Relaxed structures from a DFT study of the reaction N-AlEt2* + NH3 → N-AlEt(NH2)* + C2H6 (co-reactant's ligand exchange; following N-H* + AlEt3 → N-AlEt2* + C2H6; the grafted Al is bonded to one N and one NH2 of the surface) on AlN(10-10), with one NH2 on each top Al and one H on each top N

They can include metastable forms and reference structures, such as a clean host or a free molecule. Learned potentials proposed many of the starting structures, and made any amorphous part.

A slab (Al49C2H42N61), relaxed in r2SCAN+rVV10 with the first 72 atoms held:
154
Lattice="10.556 0 0 -4.6852 8.7729 0 0 0 32.5" pbc="T T F"
H 1.182 0.505 6
H 3.92 1.971 6
H 6.657 3.428 6
H -1.161 4.895 6
H 1.577 6.352 6
H 4.315 7.818 6
H 2.739 0.37 6.476
H 5.476 1.83 6.475
H 8.215 3.294 6.476
H 0.396 4.754 6.476
H 3.135 6.218 6.476
H 5.872 7.679 6.476
N 1.778 0.233 6.77
N 4.515 1.695 6.77
N 7.253 3.156 6.77
N -0.566 4.62 6.77
N 2.173 6.081 6.771
N 4.91 7.544 6.77
H 8.093 1.277 7.665
H 0.274 2.738 7.665
H 3.012 4.201 7.665
H 5.75 5.662 7.665
H -2.068 7.125 7.665
H 0.67 8.586 7.665
Al 1.391 0.721 8.49
Al 4.128 2.183 8.49
Al 6.866 3.645 8.49
Al -0.952 5.107 8.49
Al 1.786 6.569 8.49
Al 4.524 8.031 8.49
N 8.298 0.921 8.608
N 0.48 2.384 8.607
N 3.218 3.846 8.607
N 5.956 5.308 8.607
N -1.863 6.77 8.607
N 0.875 8.232 8.607
N 3.023 0.95 9.423
N 5.761 2.412 9.423
N -2.057 3.875 9.423
N 0.681 5.337 9.423
N 3.418 6.799 9.423
N -4.4 8.261 9.423
Al 6.633 0.752 9.457
Al 9.371 2.214 9.457
Al 1.553 3.676 9.457
Al 4.29 5.138 9.457
Al 7.028 6.6 9.457
Al -0.79 8.062 9.457
Al 0.003 0.001 11.213
N 6.924 0.212 11.232
Al 2.741 1.463 11.213
N -0.894 1.674 11.232
Al 5.479 2.925 11.213
N 1.844 3.136 11.232
Al -2.339 4.387 11.213
N 4.581 4.598 11.232
Al 0.398 5.849 11.213
N -3.237 6.06 11.232
Al 3.136 7.311 11.213
N -0.499 7.522 11.232
Al 5.278 0.001 12.131
N 1.648 0.214 12.116
Al 8.016 1.463 12.131
N 4.386 1.676 12.116
Al 0.198 2.925 12.131
N 7.124 3.138 12.116
Al 2.936 4.387 12.131
N -0.694 4.6 12.116
Al 5.673 5.849 12.131
N 2.043 6.062 12.116
Al -2.145 7.311 12.131
N 4.781 7.524 12.116
Al 1.368 0.732 13.905
N 8.295 0.943 13.917
Al 4.109 2.193 13.901
N 0.476 2.407 13.921
Al 6.848 3.657 13.903
N 3.213 3.868 13.92
Al -0.965 5.122 13.909
N 5.95 5.33 13.92
Al 1.767 6.579 13.912
N -1.867 6.792 13.917
Al 4.497 8.039 13.91
N 0.871 8.252 13.921
Al 6.655 0.724 14.819
N 3.02 0.94 14.798
Al 9.384 2.192 14.819
N 5.757 2.4 14.794
Al 1.567 3.661 14.822
N -2.057 3.871 14.796
Al 4.3 5.122 14.82
N 0.676 5.335 14.825
Al -3.514 6.585 14.815
N 3.405 6.792 14.823
Al -0.774 8.034 14.819
N 6.144 8.254 14.802
Al 10.531 0.02 16.578
N 6.933 0.197 16.61
Al 2.726 1.493 16.566
N 9.646 1.671 16.609
Al 5.459 2.953 16.561
N 1.838 3.145 16.611
Al -2.348 4.421 16.563
N 4.572 4.606 16.606
Al 0.431 5.869 16.623
N -3.225 6.076 16.603
Al 3.109 7.291 16.628
N -0.496 7.512 16.615
N 1.647 0.213 17.398
N 4.402 1.648 17.409
N 7.132 3.132 17.379
N -0.685 4.579 17.435
N 4.803 7.494 17.438
Al 8 1.463 17.538
Al 0.204 2.888 17.534
Al 2.933 4.383 17.541
Al 5.701 5.813 17.529
Al -2.148 7.325 17.532
Al 0.603 8.761 17.485
N 2.042 6.058 17.575
H 1.468 0.605 18.335
H 4.229 2.051 18.341
H 6.927 3.511 18.313
H -0.848 4.844 18.408
H 4.612 7.74 18.417
N 0.438 2.269 19.242
N 3.235 3.703 19.22
N 5.959 5.227 19.23
N 8.013 1.149 19.326
N -1.977 7.137 19.336
N 0.871 8.233 19.269
Al 1.802 6.526 19.436
H 2.581 2.996 19.537
H -0.34 1.699 19.563
H 6.123 0.19 19.712
H 5.432 4.492 19.678
H -0.046 8.163 19.716
H 8.236 0.258 19.766
H 6.668 5.601 19.843
H -1.584 6.377 19.871
H -2.617 7.64 19.936
H 8.131 1.901 19.99
H 0.668 2.898 19.999
H 3.438 4.298 20.012
H 4.266 6.412 20.028
N 3.43 6.973 20.177
H -0.127 4.852 20.264
C 0.62 5.519 20.715
H 0.025 6.315 21.186
H 3.413 7.202 21.165
H 1.86 3.876 21.496
C 1.316 4.754 21.852
H 2.054 5.384 22.357
H 0.613 4.406 22.615

A slab (Al49C2H42N61), relaxed in r2SCAN+rVV10 with the first 72 atoms held:
154
Lattice="10.556 0 0 -4.6852 8.7729 0 0 0 32.5" pbc="T T F"
H 1.182 0.505 6
H 3.92 1.971 6
H 6.657 3.428 6
H -1.161 4.895 6
H 1.577 6.352 6
H 4.315 7.818 6
H 2.739 0.37 6.476
H 5.476 1.83 6.475
H 8.215 3.294 6.476
H 0.396 4.754 6.476
H 3.135 6.218 6.476
H 5.872 7.679 6.476
N 1.778 0.233 6.77
N 4.515 1.695 6.77
N 7.253 3.156 6.77
N -0.566 4.62 6.77
N 2.173 6.081 6.771
N 4.91 7.544 6.77
H 8.093 1.277 7.665
H 0.274 2.738 7.665
H 3.012 4.201 7.665
H 5.75 5.662 7.665
H -2.068 7.125 7.665
H 0.67 8.586 7.665
Al 1.391 0.721 8.49
Al 4.128 2.183 8.49
Al 6.866 3.645 8.49
Al -0.952 5.107 8.49
Al 1.786 6.569 8.49
Al 4.524 8.031 8.49
N 8.298 0.921 8.608
N 0.48 2.384 8.607
N 3.218 3.846 8.607
N 5.956 5.308 8.607
N -1.863 6.77 8.607
N 0.875 8.232 8.607
N 3.023 0.95 9.423
N 5.761 2.412 9.423
N -2.057 3.875 9.423
N 0.681 5.337 9.423
N 3.418 6.799 9.423
N -4.4 8.261 9.423
Al 6.633 0.752 9.457
Al 9.371 2.214 9.457
Al 1.553 3.676 9.457
Al 4.29 5.138 9.457
Al 7.028 6.6 9.457
Al -0.79 8.062 9.457
Al 0.003 0.001 11.213
N 6.924 0.212 11.232
Al 2.741 1.463 11.213
N -0.894 1.674 11.232
Al 5.479 2.925 11.213
N 1.844 3.136 11.232
Al -2.339 4.387 11.213
N 4.581 4.598 11.232
Al 0.398 5.849 11.213
N -3.237 6.06 11.232
Al 3.136 7.311 11.213
N -0.499 7.522 11.232
Al 5.278 0.001 12.131
N 1.648 0.214 12.116
Al 8.016 1.463 12.131
N 4.386 1.676 12.116
Al 0.198 2.925 12.131
N 7.124 3.138 12.116
Al 2.936 4.387 12.131
N -0.694 4.6 12.116
Al 5.673 5.849 12.131
N 2.043 6.062 12.116
Al -2.145 7.311 12.131
N 4.781 7.524 12.116
Al 1.37 0.73 13.91
N 8.294 0.944 13.918
Al 4.109 2.193 13.905
N 0.476 2.404 13.92
Al 6.846 3.654 13.907
N 3.214 3.867 13.917
Al -0.97 5.121 13.907
N 5.954 5.33 13.918
Al 1.766 6.579 13.91
N -1.866 6.794 13.916
Al 4.499 8.042 13.909
N 0.872 8.253 13.92
Al 6.653 0.726 14.821
N 3.022 0.943 14.808
Al -1.171 2.192 14.819
N 5.753 2.401 14.809
Al 1.566 3.658 14.814
N -2.062 3.868 14.804
Al 4.305 5.124 14.811
N 0.672 5.331 14.811
Al -3.511 6.584 14.815
N 3.409 6.795 14.813
Al -0.773 8.038 14.819
N 6.144 8.254 14.808
Al 10.527 0.017 16.588
N 6.933 0.216 16.611
Al 2.73 1.481 16.584
N 9.652 1.676 16.609
Al 5.462 2.942 16.582
N 1.85 3.138 16.604
Al -2.345 4.419 16.573
N 4.587 4.598 16.595
Al 0.422 5.878 16.605
N -3.22 6.072 16.601
Al 3.097 7.305 16.612
N -0.5 7.519 16.607
N 1.642 0.204 17.41
N 7.128 3.142 17.418
N -0.678 4.579 17.429
N 4.782 7.494 17.438
Al 8.011 1.467 17.539
N 4.406 1.634 17.458
Al 0.215 2.891 17.529
Al 2.926 4.421 17.465
Al 5.701 5.826 17.517
N 2.033 6.066 17.502
Al -2.136 7.323 17.537
Al 0.625 8.715 17.525
H 1.48 0.595 18.35
H 4.231 1.959 18.412
H 6.899 3.468 18.365
H -0.826 4.854 18.402
H 4.596 7.683 18.433
N 0.514 2.309 19.238
N 8.08 1.16 19.329
N 3.094 4.266 19.3
N 6.006 5.306 19.253
N -1.896 7.125 19.325
N 0.991 8.109 19.258
H 6.969 5.474 19.531
Al 1.943 6.261 19.465
H -0.253 1.748 19.596
H 4.05 4.304 19.648
H 6.288 0.038 19.685
H 8.457 0.328 19.766
H 2.633 3.501 19.776
H -1.356 6.444 19.836
H 0.119 8.074 19.784
H 5.456 5.834 19.923
H 8.135 1.931 19.98
H 0.739 2.967 19.971
H -2.606 7.483 19.95
H -0.211 4.831 20.344
N 3.416 6.992 20.358
C 0.597 5.456 20.751
H 3.877 6.307 20.947
H 3.148 7.732 21
H 0.083 6.322 21.192
H 1.696 3.748 21.623
C 1.236 4.693 21.924
H 2.032 5.283 22.385
H 0.515 4.453 22.711

A slab (Al49C2H42N61), relaxed in r2SCAN+rVV10 with the first 72 atoms held:
154
Lattice="10.556 0 0 -4.6852 8.7729 0 0 0 32.5" pbc="T T F"
H 1.182 0.505 6
H 3.92 1.971 6
H 6.657 3.428 6
H -1.161 4.895 6
H 1.577 6.352 6
H 4.315 7.818 6
H 2.739 0.37 6.476
H 5.476 1.83 6.475
H 8.215 3.294 6.476
H 0.396 4.754 6.476
H 3.135 6.218 6.476
H 5.872 7.679 6.476
N 1.778 0.233 6.77
N 4.515 1.695 6.77
N 7.253 3.156 6.77
N -0.566 4.62 6.77
N 2.173 6.081 6.771
N 4.91 7.544 6.77
H 8.093 1.277 7.665
H 0.274 2.738 7.665
H 3.012 4.201 7.665
H 5.75 5.662 7.665
H -2.068 7.125 7.665
H 0.67 8.586 7.665
Al 1.391 0.721 8.49
Al 4.128 2.183 8.49
Al 6.866 3.645 8.49
Al -0.952 5.107 8.49
Al 1.786 6.569 8.49
Al 4.524 8.031 8.49
N 8.298 0.921 8.608
N 0.48 2.384 8.607
N 3.218 3.846 8.607
N 5.956 5.308 8.607
N -1.863 6.77 8.607
N 0.875 8.232 8.607
N 3.023 0.95 9.423
N 5.761 2.412 9.423
N -2.057 3.875 9.423
N 0.681 5.337 9.423
N 3.418 6.799 9.423
N -4.4 8.261 9.423
Al 6.633 0.752 9.457
Al 9.371 2.214 9.457
Al 1.553 3.676 9.457
Al 4.29 5.138 9.457
Al 7.028 6.6 9.457
Al -0.79 8.062 9.457
Al 0.003 0.001 11.213
N 6.924 0.212 11.232
Al 2.741 1.463 11.213
N -0.894 1.674 11.232
Al 5.479 2.925 11.213
N 1.844 3.136 11.232
Al -2.339 4.387 11.213
N 4.581 4.598 11.232
Al 0.398 5.849 11.213
N -3.237 6.06 11.232
Al 3.136 7.311 11.213
N -0.499 7.522 11.232
Al 5.278 0.001 12.131
N 1.648 0.214 12.116
Al 8.016 1.463 12.131
N 4.386 1.676 12.116
Al 0.198 2.925 12.131
N 7.124 3.138 12.116
Al 2.936 4.387 12.131
N -0.694 4.6 12.116
Al 5.673 5.849 12.131
N 2.043 6.062 12.116
Al -2.145 7.311 12.131
N 4.781 7.524 12.116
Al 1.369 0.731 13.904
N 8.294 0.943 13.917
Al 4.109 2.193 13.902
N 0.476 2.407 13.921
Al 6.847 3.658 13.905
N 3.214 3.868 13.919
Al -0.966 5.121 13.911
N 5.95 5.331 13.921
Al 1.765 6.579 13.912
N -1.866 6.791 13.917
Al 4.497 8.039 13.908
N 0.873 8.253 13.92
Al 6.654 0.726 14.819
N 3.019 0.939 14.795
Al -1.174 2.197 14.815
N 5.756 2.401 14.798
Al 1.567 3.662 14.821
N -2.061 3.872 14.802
Al 4.302 5.122 14.821
N 0.677 5.335 14.822
Al -3.511 6.582 14.819
N 3.406 6.794 14.823
Al -0.773 8.033 14.819
N 6.143 8.251 14.797
Al 10.532 0.025 16.565
N 6.933 0.206 16.615
Al 2.725 1.494 16.562
N 9.645 1.674 16.604
Al 5.458 2.953 16.566
N 1.845 3.15 16.608
Al -2.344 4.42 16.578
N 4.579 4.609 16.61
Al 0.427 5.859 16.626
N -3.222 6.074 16.608
Al 3.098 7.294 16.62
N -0.489 7.508 16.61
N 1.646 0.202 17.38
N 4.397 1.647 17.409
N 7.122 3.138 17.4
N -0.684 4.565 17.438
N 4.79 7.504 17.434
Al 8.006 1.474 17.532
Al 0.213 2.884 17.53
Al 2.943 4.386 17.545
Al 5.703 5.825 17.532
Al -2.134 7.327 17.539
Al 0.597 8.761 17.485
N 2.046 6.06 17.569
H 1.445 0.585 18.314
H 4.159 2.016 18.342
H 6.895 3.504 18.337
H -0.786 4.862 18.416
H 4.656 7.779 18.408
N 0.562 2.34 19.229
N 3.347 3.753 19.223
N 6.086 5.291 19.241
N 8.063 1.226 19.338
N -1.875 7.135 19.325
N 0.901 8.256 19.272
Al 1.792 6.535 19.42
H 4.297 3.923 19.538
H 6.999 5.615 19.55
H 6.172 0.207 19.698
H 1.467 2.387 19.674
H -0.011 8.206 19.733
H -1.245 6.465 19.764
H 8.478 0.472 19.864
H -0.139 1.976 19.856
H 8.025 2.04 19.938
H 2.74 3.932 20.012
H 0.526 4.422 20.023
H 5.441 5.487 19.995
H -2.559 7.457 19.995
N 0.529 5.428 20.179
H 4.221 7.344 20.32
C 3.308 6.859 20.689
H 3.647 5.87 21.02
H 0.354 5.563 21.169
H 2.509 8.645 21.692
C 2.808 7.62 21.929
H 1.93 7.133 22.367
H 3.56 7.681 22.722
